Relaxed surfaces of FeCo3Sb4 (C2/m)

Miller indices refer to the conventional cell with roughly a = 12.3 Å, b = 3.9 Å, c = 6.8 Å, beta = 123.9°. A slab's termination, or an adsorbate's site, needn't be the most stable one. Unless it was free, the lattice is the bulk crystal's, which may come from another functional.

A (001) slab (24 Co, 8 Fe and 32 Sb atoms), relaxed in r2SCAN:
64
Lattice="8.5219 0 0 2.4579 11.4463 0 0 0 25.6648" pbc="T T F"
Sb 1.434 4.045 8.014
Sb 4.181 6.923 8.033
Sb 7.199 1.185 8.14
Sb 9.25 7.577 8.092
Sb 6.938 9.784 8.134
Sb 3.586 10.527 8.646
Co 1.173 1.598 8.699
Co 3.873 4.451 8.702
Sb 6.399 4.575 8.654
Co 6.678 7.258 8.707
Co 9.452 10.108 8.717
Sb 3.74 1.862 8.78
Co 8.514 5.601 9.531
Co 2.672 8.391 9.566
Fe 5.441 0.128 9.876
Fe 8.184 2.965 9.884
Fe 2.372 5.851 9.883
Fe 5.16 8.699 9.903
Sb 1.427 1.255 11.185
Sb 4.166 4.121 11.186
Sb 6.924 6.989 11.199
Sb 9.662 9.838 11.197
Co 4.01 1.547 11.347
Co 6.77 4.393 11.298
Co 9.521 7.257 11.339
Co 3.738 10.128 11.307
Sb 6.567 1.827 11.691
Sb 6.277 10.427 11.715
Sb 9.336 4.67 11.778
Sb 3.552 7.538 11.788
Co 8.203 0.162 12.838
Co 2.422 3.033 12.839
Co 5.186 5.905 12.828
Co 7.927 8.776 12.828
Sb 4.056 1.4 13.878
Sb 6.794 4.268 13.889
Sb 9.563 7.111 13.975
Sb 3.789 9.957 13.953
Co 6.609 1.68 14.328
Co 3.598 7.39 14.32
Co 9.36 4.544 14.368
Co 6.327 10.256 14.36
Sb 0.684 1.949 14.468
Sb 3.443 4.817 14.481
Sb 6.181 7.683 14.481
Sb 8.926 10.545 14.469
Fe 2.449 0.24 15.764
Fe 5.236 3.088 15.784
Fe 7.947 5.974 15.783
Fe 2.166 8.809 15.79
Co 4.935 0.546 16.101
Co 7.616 3.336 16.135
Sb 3.868 7.076 16.887
Co 9.136 10.276 16.949
Co 0.93 1.68 16.96
Sb 1.209 4.362 17.011
Co 3.735 4.486 16.965
Co 6.435 7.339 16.968
Sb 6.479 9.856 17.02
Sb 8.931 7.753 17.529
Sb 3.128 10.6 17.532
Sb 6.88 1.36 17.574
Sb 3.427 2.014 17.635
Sb 6.175 4.892 17.653

A (001) slab (12 Co, 4 Fe and 16 Sb atoms), relaxed in r2SCAN with the first 16 atoms held:
32
Lattice="6.4767 0 0 -2.4873 7.5304 0 0 0 24.4621" pbc="T T F"
Co 1.229 2.445 9.986
Co -0.015 6.21 9.986
Sb 3.46 3.128 11.102
Sb 2.216 6.893 11.102
Co 5.635 1.756 11.456
Co 4.391 5.521 11.456
Sb 1.375 0.415 11.63
Sb 0.131 4.18 11.63
Fe 3.701 1.125 12.832
Fe 2.458 4.89 12.832
Sb -0.449 1.835 14.035
Sb -1.693 5.601 14.035
Co 1.768 0.495 14.208
Co 0.524 4.26 14.208
Sb 2.699 2.888 14.563
Sb 1.455 6.653 14.563
Fe -0.004 0.037 7.292
Fe -1.247 3.802 7.292
Sb 2.39 0.738 8.229
Sb 1.146 4.503 8.229
Co 3.308 3.157 8.578
Co 2.064 6.922 8.578
Sb 5.453 1.794 8.851
Sb 4.21 5.559 8.851
Co 4.949 3.565 15.693
Co 3.706 7.33 15.693
Sb 1.915 0.51 16.836
Sb 0.671 4.275 16.836
Co 2.824 2.887 17.001
Co 1.581 6.652 17.001
Sb 5.004 1.514 17.305
Sb 3.76 5.28 17.305
